Relaxed structures: P-3m1 Co2AlSi2(01-11) on Fm-3m Au(100)

3 cells of Co2AlSi2(01-11) on 8 of Au(100), with [1-101] along [001]; the film is strained by +2.3% and −0.2% in the plane and −0.9% along its normal. The learned potential PET-MAD placed the film on the substrate, for up to three pairs of terminations. DFT then relaxed up to 6 Å on each side of the interface, with the rest of the substrate held and the rest of the film rigid, and the same atoms of each slab alone.

The interface (15 Al, 48 Au, 30 Co and 30 Si atoms), relaxed in r2SCAN+rVV10:
123
Lattice="5.8147 5.8147 0 -5.8147 5.8147 0 0 0 38.4" pbc="T T F"
Au -1.451 4.355 7.098
Au 1.456 4.355 7.098
Au -4.358 7.262 7.098
Au -1.451 7.262 7.098
Au 1.456 7.262 7.098
Au 4.364 7.262 7.098
Au -1.451 10.17 7.098
Au 1.456 10.17 7.098
Au 0.001 2.9 9.135
Au -2.906 5.807 9.135
Au 0.001 5.807 9.135
Au 2.908 5.807 9.135
Au -2.906 8.715 9.135
Au 0.001 8.715 9.135
Au 2.908 8.715 9.135
Au 0.001 11.622 9.135
Au -1.447 1.457 11.203
Au -4.354 4.364 11.203
Au -1.447 4.364 11.203
Au 1.46 4.364 11.203
Au -4.354 7.271 11.203
Au -1.447 7.271 11.203
Au 1.46 7.271 11.203
Au -1.447 10.179 11.203
Au 0.014 2.948 13.223
Au -5.789 5.816 13.218
Au 0 8.701 13.228
Au -2.906 2.939 13.25
Au -2.871 5.823 13.28
Au -0.02 5.824 13.257
Au 2.891 5.815 13.258
Au -2.897 8.715 13.251
Au -1.428 1.518 15.17
Au 1.466 1.481 15.248
Au -1.43 10.118 15.209
Au 1.352 4.372 15.316
Au 1.345 7.279 15.285
Au 1.436 10.172 15.265
Au -1.39 4.415 15.427
Au -1.382 7.247 15.479
Au 2.881 5.847 17.143
Au 2.859 2.993 17.236
Au 5.707 5.846 17.222
Au 2.875 8.664 17.185
Au -3.064 5.807 17.357
Au 0.016 2.7 17.651
Au 0.044 8.976 17.747
Au 0.046 5.689 17.848
Si -3.176 7.559 19.319
Si -3.186 3.798 19.366
Si 2.624 5.648 19.477
Co 3.844 7.593 19.491
Co -1.951 9.547 19.581
Co -1.944 5.672 19.695
Al -0.559 7.573 19.746
Al -0.596 3.761 19.823
Al 5.282 5.662 19.752
Co 0.653 1.807 20.407
Co 0.649 9.526 20.427
Co 0.64 5.674 20.483
Si 2.011 7.624 20.848
Si 2.001 3.703 20.859
Si -3.837 5.681 20.87
Si -1.271 1.787 21.752
Si -1.266 9.547 21.792
Si -1.258 5.67 21.865
Co 0.098 3.727 22.204
Co 0.096 7.609 22.201
Co 0.091 11.486 22.182
Al 1.36 1.791 22.666
Al 1.388 5.669 22.678
Al 1.37 9.548 22.667
Co 2.686 3.723 23.11
Co -3.146 5.674 23.126
Co 2.695 7.614 23.098
Si -1.757 3.727 23.493
Si 4.06 5.671 23.483
Si -1.757 7.614 23.496
Si 0.782 3.727 24.502
Si -5.033 5.665 24.502
Si 0.782 7.603 24.502
Co -3.664 3.733 24.898
Co 2.151 5.671 24.898
Co -3.664 7.61 24.898
Al 3.437 3.734 25.342
Al -2.377 5.672 25.342
Al 3.437 7.61 25.342
Co -1.093 3.735 25.787
Co 4.722 5.673 25.787
Co -1.093 7.611 25.787
Si 0.277 1.8 26.181
Si 0.277 5.676 26.181
Si 0.277 9.553 26.181
Si -2.976 3.736 27.194
Si 2.839 5.674 27.194
Si -2.976 7.612 27.194
Co -1.605 1.796 27.555
Co -1.605 5.673 27.555
Co -1.605 9.549 27.555
Al -0.303 3.735 28.018
Al 5.512 5.674 28.018
Al -0.303 7.612 28.018
Co 0.974 1.797 28.457
Co 0.974 5.674 28.457
Co 0.974 9.55 28.457
Si 2.339 3.735 28.872
Si -3.476 5.674 28.872
Si 2.339 7.612 28.872
Si -0.89 1.798 29.844
Si -0.89 5.675 29.844
Si -0.89 9.551 29.844
Co 0.442 3.735 30.243
Co -5.373 5.674 30.243
Co 0.441 7.612 30.243
Al 1.65 1.798 30.903
Al 1.65 5.674 30.903
Al 1.65 9.551 30.903
Co 3.051 3.737 31.036
Co -2.763 5.675 31.036
Co 3.051 7.613 31.036
Si -1.564 3.74 31.301
Si 4.251 5.678 31.301
Si -1.564 7.616 31.301

The strained slab of P-3m1 Co2AlSi2(01-11) alone (15 Al, 30 Co and 30 Si atoms), relaxed in r2SCAN+rVV10:
75
Lattice="5.8147 5.8147 0 -5.8147 5.8147 0 0 0 25.6" pbc="T T F"
Si -3.138 3.737 6.876
Si 2.677 5.675 6.876
Si -3.138 7.613 6.876
Al -0.482 3.737 7.131
Co -1.919 5.675 7.112
Al 5.333 5.675 7.131
Al -0.482 7.613 7.131
Co 3.896 7.613 7.112
Co -1.918 9.551 7.112
Co 0.654 1.798 7.883
Co 0.655 5.675 7.883
Co 0.655 9.551 7.883
Si 2.002 3.737 8.298
Si -3.812 5.675 8.298
Si 2.002 7.613 8.298
Si -1.241 1.799 9.28
Si -1.241 5.675 9.28
Si -1.241 9.552 9.28
Co 0.111 3.736 9.655
Co 0.111 7.613 9.655
Co 0.111 11.489 9.655
Al 1.398 1.798 10.112
Al 1.398 5.675 10.112
Al 1.398 9.551 10.112
Co 2.698 3.737 10.577
Co -3.116 5.676 10.577
Co 2.698 7.614 10.577
Si -1.742 3.738 10.95
Si 4.073 5.676 10.95
Si -1.742 7.614 10.95
Si 0.791 3.732 11.96
Si -5.023 5.67 11.96
Si 0.791 7.608 11.96
Co -3.654 3.738 12.355
Co 2.16 5.677 12.355
Co -3.654 7.615 12.355
Al 3.447 3.739 12.799
Al -2.368 5.677 12.799
Al 3.447 7.615 12.799
Co -1.083 3.74 13.245
Co 4.732 5.678 13.245
Co -1.083 7.616 13.245
Si 0.287 1.805 13.639
Si 0.287 5.682 13.639
Si 0.287 9.558 13.639
Si -2.966 3.741 14.651
Si 2.848 5.679 14.651
Si -2.966 7.617 14.651
Co -1.595 1.801 15.012
Co -1.595 5.678 15.012
Co -1.595 9.554 15.012
Al -0.293 3.74 15.475
Al 5.521 5.679 15.475
Al -0.293 7.617 15.475
Co 0.984 1.802 15.914
Co 0.984 5.679 15.914
Co 0.984 9.555 15.914
Si 2.349 3.74 16.329
Si -3.466 5.679 16.329
Si 2.349 7.617 16.329
Si -0.88 1.803 17.301
Si -0.88 5.68 17.301
Si -0.88 9.556 17.301
Co 0.451 3.74 17.701
Co -5.363 5.679 17.701
Co 0.451 7.617 17.701
Al 1.659 1.803 18.36
Al 1.66 5.679 18.36
Al 1.659 9.556 18.36
Co 3.061 3.742 18.493
Co -2.754 5.68 18.493
Co 3.061 7.618 18.493
Si -1.554 3.745 18.758
Si 4.261 5.683 18.758
Si -1.554 7.621 18.758
